Relaxed structures from a DFT study of cyclo[CH(SiH)CHCHCHCH] adsorbed on Si-terminated IrSi(011) (axes b < a < c)

They can include metastable forms and reference structures, such as a clean host or a free molecule. Learned potentials proposed many of the starting structures, and made any amorphous part.

A slab (C5H6Ir48Si49), relaxed in rev-vdW-DF2 with the first 48 atoms held:
108
Lattice="13.176 0 0 -5.5698 11.9409 0 0 0 25" pbc="T T F"
Si 6.923 2.416 6
Si -0.296 2.818 6
Si 2.237 5.401 6
Si 8.194 5.803 6
Si -2.449 8.386 6
Si 3.507 8.788 6
Si 6.04 11.371 6
Si -1.179 11.774 6
Ir 0.398 0.6 6.788
Ir 4.62 2.107 6.788
Ir 8.888 3.585 6.788
Ir -0.066 5.092 6.788
Ir 4.201 6.571 6.788
Ir 8.423 8.078 6.788
Ir -0.485 9.556 6.788
Ir 3.737 11.063 6.788
Ir 6.696 0.194 7.05
Ir 10.963 1.672 7.05
Ir 2.009 3.179 7.05
Ir 6.277 4.657 7.05
Ir -2.677 6.164 7.05
Ir 1.59 7.643 7.05
Ir 5.812 9.15 7.05
Ir -3.096 10.628 7.05
Si 2.703 0.961 7.837
Si 8.66 1.364 7.837
Si 11.193 3.947 7.837
Si 3.973 4.349 7.837
Si 6.506 6.932 7.837
Si -0.713 7.334 7.837
Si 1.82 9.917 7.837
Si 7.777 10.319 7.837
Si 12.434 0.724 8.916
Si 5.215 1.126 8.916
Si 7.747 3.709 8.916
Si 0.528 4.111 8.916
Si 3.061 6.694 8.916
Si 9.018 7.096 8.916
Si -1.625 9.68 8.916
Si 4.331 10.082 8.916
Ir 10.131 0.415 9.704
Ir 1.222 1.894 9.704
Ir 5.444 3.401 9.704
Ir 9.712 4.879 9.704
Ir 0.758 6.386 9.704
Ir 5.025 7.864 9.704
Ir -3.929 9.371 9.704
Ir 0.339 10.849 9.704
Ir 7.506 1.488 9.893
Ir -1.376 2.982 9.889
Ir 2.838 4.49 9.912
Ir 7.121 5.967 9.906
Ir -1.854 7.466 9.915
Ir 2.427 8.943 9.917
Ir 6.662 10.469 9.941
Ir -2.26 11.935 9.914
Si 3.514 2.274 10.741
Si 9.464 2.691 10.671
Si 4.824 5.639 10.73
Si 0.131 8.616 10.744
Si 2.632 11.223 10.734
Si -1.196 5.254 10.768
Si 7.319 8.235 10.753
Si -4.558 11.611 10.756
Si 0.141 2.127 11.81
Si 6.129 2.471 11.869
Si 8.648 5.07 11.929
Si 1.444 5.477 11.884
Si 3.906 8.094 11.884
Si -3.242 8.439 11.894
Si -0.794 11.075 11.884
Si 5.246 11.395 11.877
Ir 10.989 1.783 12.409
Ir 6.856 0.248 12.545
Ir 6.301 4.818 12.545
Ir 2.173 3.268 12.594
Ir -2.521 6.219 12.642
Ir 1.589 7.801 12.606
Ir 5.976 9.226 12.606
Ir -3.138 10.813 12.566
Ir 8.365 2.805 12.716
Ir 4.206 1.329 12.8
Ir -0.49 4.274 12.8
Ir 3.689 5.851 12.791
Ir 8.009 7.283 12.813
Ir -1.017 8.842 12.792
Ir 3.317 10.279 12.77
Ir 7.467 11.865 13.058
Si 1.895 1.066 13.429
Si 4.429 3.622 13.408
Si -0.288 6.577 13.43
Si 5.671 7 13.406
Si 0.971 10.003 13.413
Si 8.201 9.573 13.461
Si 9.113 0.612 13.581
Si 10.364 3.955 13.609
Si 12.027 1.629 14.518
H -0.124 2.65 14.966
C 9.308 1.042 15.466
C 10.096 3.405 15.472
H 7.119 1.706 15.624
C 8.166 2.013 15.587
C 8.596 3.302 15.556
H 7.944 4.177 15.593
C 10.563 1.913 15.727
H 9.238 0.158 16.114
H 10.545 4.116 16.181
H 10.876 1.821 16.782

A slab (C5H6Ir48Si49), relaxed in rev-vdW-DF2 with the first 48 atoms held:
108
Lattice="13.176 0 0 -5.5698 11.9409 0 0 0 25" pbc="T T F"
Si 6.923 2.416 6
Si -0.296 2.818 6
Si 2.237 5.401 6
Si 8.194 5.803 6
Si -2.449 8.386 6
Si 3.507 8.788 6
Si 6.04 11.371 6
Si -1.179 11.774 6
Ir 0.398 0.6 6.788
Ir 4.62 2.107 6.788
Ir 8.888 3.585 6.788
Ir -0.066 5.092 6.788
Ir 4.201 6.571 6.788
Ir 8.423 8.078 6.788
Ir -0.485 9.556 6.788
Ir 3.737 11.063 6.788
Ir 6.696 0.194 7.05
Ir 10.963 1.672 7.05
Ir 2.009 3.179 7.05
Ir 6.277 4.657 7.05
Ir -2.677 6.164 7.05
Ir 1.59 7.643 7.05
Ir 5.812 9.15 7.05
Ir -3.096 10.628 7.05
Si 2.703 0.961 7.837
Si 8.66 1.364 7.837
Si 11.193 3.947 7.837
Si 3.973 4.349 7.837
Si 6.506 6.932 7.837
Si -0.713 7.334 7.837
Si 1.82 9.917 7.837
Si 7.777 10.319 7.837
Si 12.434 0.724 8.916
Si 5.215 1.126 8.916
Si 7.747 3.709 8.916
Si 0.528 4.111 8.916
Si 3.061 6.694 8.916
Si 9.018 7.096 8.916
Si -1.625 9.68 8.916
Si 4.331 10.082 8.916
Ir 10.131 0.415 9.704
Ir 1.222 1.894 9.704
Ir 5.444 3.401 9.704
Ir 9.712 4.879 9.704
Ir 0.758 6.386 9.704
Ir 5.025 7.864 9.704
Ir -3.929 9.371 9.704
Ir 0.339 10.849 9.704
Ir 7.518 1.48 9.916
Ir -1.373 2.98 9.916
Ir 7.123 5.96 9.897
Ir -1.857 7.464 9.904
Ir 2.417 8.939 9.931
Ir -2.258 11.935 9.91
Ir 2.859 4.503 9.963
Ir 6.638 10.456 9.951
Si 9.496 2.649 10.715
Si -1.192 5.252 10.724
Si 4.856 5.656 10.67
Si 7.303 8.241 10.733
Si 0.104 8.641 10.696
Si -4.534 11.606 10.708
Si 3.497 2.264 10.766
Si 2.656 11.185 10.821
Si 1.385 5.382 11.829
Si 0.107 2.101 11.881
Si 6.103 2.442 11.872
Si 8.546 5.099 11.87
Si 3.925 8.07 11.868
Si -3.248 8.425 11.862
Si -0.772 11.07 11.868
Si 5.209 11.412 11.869
Ir 6.213 4.8 12.513
Ir 6.847 0.24 12.611
Ir 10.952 1.816 12.554
Ir -2.576 6.222 12.561
Ir 1.605 7.721 12.603
Ir -3.069 10.763 12.558
Ir 2.125 3.205 12.654
Ir 5.904 9.226 12.666
Ir 7.473 11.771 12.733
Ir 4.186 1.3 12.813
Ir 8.333 2.862 12.765
Ir -0.539 4.289 12.787
Ir 3.592 5.745 12.772
Ir 7.932 7.273 12.769
Ir -0.994 8.798 12.782
Ir 3.316 10.269 13.109
Si 9.061 0.68 13.39
Si 1.823 0.991 13.411
Si 10.303 4.012 13.398
Si -0.348 6.565 13.398
Si 8.252 9.538 13.359
Si 0.941 9.977 13.423
Si 4.402 3.575 13.456
Si 5.62 6.928 13.592
Si 2.538 6.793 14.59
C 5.661 9.214 14.83
C 4.533 10.146 15.054
C 5.185 7.805 15.249
H 6.581 9.54 15.331
H 4.734 11.18 15.34
C 3.37 9.437 15.392
H 1.695 5.972 15.529
C 3.666 7.968 15.591
H 2.52 9.904 15.892
H 5.742 7.414 16.116
H 3.488 7.728 16.656

A slab (C5H6Ir48Si49), relaxed in rev-vdW-DF2 with the first 48 atoms held:
108
Lattice="13.176 0 0 -5.5698 11.9409 0 0 0 25" pbc="T T F"
Si 6.923 2.416 6
Si -0.296 2.818 6
Si 2.237 5.401 6
Si 8.194 5.803 6
Si -2.449 8.386 6
Si 3.507 8.788 6
Si 6.04 11.371 6
Si -1.179 11.774 6
Ir 0.398 0.6 6.788
Ir 4.62 2.107 6.788
Ir 8.888 3.585 6.788
Ir -0.066 5.092 6.788
Ir 4.201 6.571 6.788
Ir 8.423 8.078 6.788
Ir -0.485 9.556 6.788
Ir 3.737 11.063 6.788
Ir 6.696 0.194 7.05
Ir 10.963 1.672 7.05
Ir 2.009 3.179 7.05
Ir 6.277 4.657 7.05
Ir -2.677 6.164 7.05
Ir 1.59 7.643 7.05
Ir 5.812 9.15 7.05
Ir -3.096 10.628 7.05
Si 2.703 0.961 7.837
Si 8.66 1.364 7.837
Si 11.193 3.947 7.837
Si 3.973 4.349 7.837
Si 6.506 6.932 7.837
Si -0.713 7.334 7.837
Si 1.82 9.917 7.837
Si 7.777 10.319 7.837
Si 12.434 0.724 8.916
Si 5.215 1.126 8.916
Si 7.747 3.709 8.916
Si 0.528 4.111 8.916
Si 3.061 6.694 8.916
Si 9.018 7.096 8.916
Si -1.625 9.68 8.916
Si 4.331 10.082 8.916
Ir 10.131 0.415 9.704
Ir 1.222 1.894 9.704
Ir 5.444 3.401 9.704
Ir 9.712 4.879 9.704
Ir 0.758 6.386 9.704
Ir 5.025 7.864 9.704
Ir -3.929 9.371 9.704
Ir 0.339 10.849 9.704
Ir 7.52 1.505 9.913
Ir -1.376 2.981 9.892
Ir 2.838 4.489 9.91
Ir 7.118 5.964 9.907
Ir -1.853 7.47 9.911
Ir 2.426 8.943 9.917
Ir 6.661 10.465 9.937
Ir -2.261 11.932 9.916
Si 3.516 2.272 10.735
Si 9.463 2.703 10.702
Si -1.19 5.257 10.742
Si 4.823 5.638 10.732
Si 7.319 8.232 10.749
Si 0.13 8.617 10.742
Si 2.624 11.227 10.728
Si -4.561 11.606 10.76
Si 0.135 2.102 11.813
Si 6.124 2.463 11.873
Si 8.624 5.043 11.928
Si 1.449 5.474 11.877
Si 3.902 8.078 11.88
Si -3.254 8.435 11.89
Si -0.801 11.063 11.88
Si 5.248 11.378 11.864
Ir 10.982 1.774 12.41
Ir 6.838 0.227 12.548
Ir 2.167 3.256 12.579
Ir 6.283 4.811 12.556
Ir -2.528 6.205 12.601
Ir 1.581 7.796 12.604
Ir 5.971 9.214 12.6
Ir -3.147 10.806 12.57
Ir 4.197 1.318 12.792
Ir 8.336 2.781 12.796
Ir -0.484 4.266 12.765
Ir 3.68 5.845 12.793
Ir 8.004 7.271 12.804
Ir -1.029 8.831 12.786
Ir 3.306 10.258 12.752
Ir 7.458 11.86 13.075
Si 1.888 1.06 13.437
Si 4.416 3.609 13.41
Si -0.298 6.566 13.411
Si 5.665 6.994 13.412
Si 0.959 9.991 13.417
Si 8.193 9.563 13.462
Si 9.124 0.566 13.556
Si 10.408 3.962 13.566
Si 11.978 1.614 14.541
H -0.175 2.626 15.011
C 8.518 3.314 15.207
C 8.083 2.005 15.311
H 7.86 4.183 15.258
C 9.239 1.049 15.421
H 7.036 1.7 15.359
C 10.019 3.421 15.385
C 10.473 1.939 15.712
H 9.093 0.217 16.12
H 10.329 4.142 16.155
H 10.755 1.878 16.776

A slab (C5H6Ir48Si49), relaxed in rev-vdW-DF2 with the first 48 atoms held:
108
Lattice="13.176 0 0 -5.5698 11.9409 0 0 0 25" pbc="T T F"
Si 6.923 2.416 6
Si -0.296 2.818 6
Si 2.237 5.401 6
Si 8.194 5.803 6
Si -2.449 8.386 6
Si 3.507 8.788 6
Si 6.04 11.371 6
Si -1.179 11.774 6
Ir 0.398 0.6 6.788
Ir 4.62 2.107 6.788
Ir 8.888 3.585 6.788
Ir -0.066 5.092 6.788
Ir 4.201 6.571 6.788
Ir 8.423 8.078 6.788
Ir -0.485 9.556 6.788
Ir 3.737 11.063 6.788
Ir 6.696 0.194 7.05
Ir 10.963 1.672 7.05
Ir 2.009 3.179 7.05
Ir 6.277 4.657 7.05
Ir -2.677 6.164 7.05
Ir 1.59 7.643 7.05
Ir 5.812 9.15 7.05
Ir -3.096 10.628 7.05
Si 2.703 0.961 7.837
Si 8.66 1.364 7.837
Si 11.193 3.947 7.837
Si 3.973 4.349 7.837
Si 6.506 6.932 7.837
Si -0.713 7.334 7.837
Si 1.82 9.917 7.837
Si 7.777 10.319 7.837
Si 12.434 0.724 8.916
Si 5.215 1.126 8.916
Si 7.747 3.709 8.916
Si 0.528 4.111 8.916
Si 3.061 6.694 8.916
Si 9.018 7.096 8.916
Si -1.625 9.68 8.916
Si 4.331 10.082 8.916
Ir 10.131 0.415 9.704
Ir 1.222 1.894 9.704
Ir 5.444 3.401 9.704
Ir 9.712 4.879 9.704
Ir 0.758 6.386 9.704
Ir 5.025 7.864 9.704
Ir -3.929 9.371 9.704
Ir 0.339 10.849 9.704
Ir -1.367 2.974 9.897
Ir 2.829 4.479 9.904
Ir 7.104 5.953 9.93
Ir 2.429 8.95 9.91
Ir 6.635 10.435 9.916
Ir -2.257 11.935 9.916
Ir 7.545 1.518 9.963
Ir -1.852 7.47 9.951
Si 3.494 2.267 10.723
Si 9.542 2.67 10.67
Si -1.187 5.256 10.733
Si 4.79 5.656 10.695
Si 0.153 8.62 10.708
Si -4.564 11.605 10.714
Si 7.342 8.199 10.82
Si 2.613 11.219 10.765
Si 6.07 2.393 11.829
Si 0.055 2.112 11.87
Si 8.611 5.084 11.867
Si 1.437 5.438 11.862
Si 3.913 8.082 11.868
Si -3.281 8.424 11.87
Si -0.777 11.055 11.881
Si 5.219 11.396 11.872
Ir 10.899 1.813 12.513
Ir 2.109 3.235 12.561
Ir 6.291 4.733 12.597
Ir 1.617 7.776 12.557
Ir 5.963 9.194 12.608
Ir -3.108 10.769 12.552
Ir 6.811 0.218 12.655
Ir -2.588 6.239 12.668
Ir -1.018 8.783 12.733
Ir 4.147 1.301 12.786
Ir 8.277 2.757 12.771
Ir -0.559 4.286 12.769
Ir 3.692 5.811 12.782
Ir 3.301 10.254 12.812
Ir 7.449 11.816 12.765
Ir 8.001 7.282 13.11
Si 1.812 1.025 13.398
Si 4.339 3.578 13.398
Si -0.239 6.551 13.36
Si 5.628 6.99 13.422
Si 8.177 9.633 13.388
Si 0.939 9.944 13.412
Si 9.088 0.588 13.456
Si 10.304 3.94 13.592
Si 7.22 3.805 14.586
C -2.833 6.225 14.832
C 9.215 7.156 15.057
C 9.867 4.814 15.249
H -1.912 6.549 15.333
H -3.76 8.19 15.345
C 8.052 6.447 15.395
H 6.373 2.985 15.524
C 8.348 4.977 15.591
H 7.202 6.912 15.896
H 10.424 4.423 16.116
H 8.169 4.734 16.655

A slab (C5H6Ir48Si49), relaxed in rev-vdW-DF2 with the first 48 atoms held:
108
Lattice="13.176 0 0 -5.5698 11.9409 0 0 0 25" pbc="T T F"
Si 6.923 2.416 6
Si -0.296 2.818 6
Si 2.237 5.401 6
Si 8.194 5.803 6
Si -2.449 8.386 6
Si 3.507 8.788 6
Si 6.04 11.371 6
Si -1.179 11.774 6
Ir 0.398 0.6 6.788
Ir 4.62 2.107 6.788
Ir 8.888 3.585 6.788
Ir -0.066 5.092 6.788
Ir 4.201 6.571 6.788
Ir 8.423 8.078 6.788
Ir -0.485 9.556 6.788
Ir 3.737 11.063 6.788
Ir 6.696 0.194 7.05
Ir 10.963 1.672 7.05
Ir 2.009 3.179 7.05
Ir 6.277 4.657 7.05
Ir -2.677 6.164 7.05
Ir 1.59 7.643 7.05
Ir 5.812 9.15 7.05
Ir -3.096 10.628 7.05
Si 2.703 0.961 7.837
Si 8.66 1.364 7.837
Si 11.193 3.947 7.837
Si 3.973 4.349 7.837
Si 6.506 6.932 7.837
Si -0.713 7.334 7.837
Si 1.82 9.917 7.837
Si 7.777 10.319 7.837
Si 12.434 0.724 8.916
Si 5.215 1.126 8.916
Si 7.747 3.709 8.916
Si 0.528 4.111 8.916
Si 3.061 6.694 8.916
Si 9.018 7.096 8.916
Si -1.625 9.68 8.916
Si 4.331 10.082 8.916
Ir 10.131 0.415 9.704
Ir 1.222 1.894 9.704
Ir 5.444 3.401 9.704
Ir 9.712 4.879 9.704
Ir 0.758 6.386 9.704
Ir 5.025 7.864 9.704
Ir -3.929 9.371 9.704
Ir 0.339 10.849 9.704
Ir 3.318 0.001 9.913
Ir 7.51 1.488 9.907
Ir -1.369 2.989 9.913
Ir 2.833 4.484 9.918
Ir 7.116 5.962 9.899
Ir -1.854 7.462 9.896
Ir 2.426 8.952 9.923
Ir 6.644 10.459 9.921
Si 9.484 2.677 10.691
Si 4.812 5.644 10.723
Si 7.32 8.236 10.73
Si 0.126 8.617 10.74
Si -4.545 11.605 10.72
Si 3.506 2.28 10.758
Si -1.167 5.242 10.776
Si 2.631 11.226 10.776
Si 0.145 2.163 11.828
Si 6.139 2.464 11.87
Si 8.619 5.083 11.882
Si 1.397 5.434 11.921
Si 3.892 8.11 11.888
Si -3.226 8.455 11.868
Si -0.743 11.092 11.894
Si 5.224 11.417 11.88
Ir 11.011 1.751 12.465
Ir 6.289 4.82 12.525
Ir -2.511 6.255 12.543
Ir 6.886 0.267 12.612
Ir 1.584 7.779 12.584
Ir 5.973 9.218 12.575
Ir -3.07 10.789 12.565
Ir 8.382 2.819 12.724
Ir 2.162 3.264 12.653
Ir 4.215 1.336 12.811
Ir 3.678 5.855 12.78
Ir 8.008 7.286 12.784
Ir -0.994 8.844 12.801
Ir 3.332 10.297 12.828
Ir 7.51 11.814 12.787
Ir -0.573 4.242 12.987
Si 1.88 1.028 13.39
Si 4.427 3.628 13.406
Si 5.661 7.006 13.388
Si 8.224 9.576 13.395
Si 0.992 9.993 13.427
Si -0.307 6.575 13.455
Si 10.245 4.145 13.625
Si 9.195 0.649 13.665
Si 12.015 2.282 14.533
H 0.047 1.773 15.272
C 9.37 1.272 15.522
C 8.335 3.414 15.481
C 9.807 3.726 15.452
H 7.562 4.184 15.473
H 7.11 1.624 15.609
C 8.102 2.078 15.578
C 10.493 2.348 15.732
H 9.42 0.446 16.245
H 10.126 4.515 16.151
H 10.832 2.308 16.782
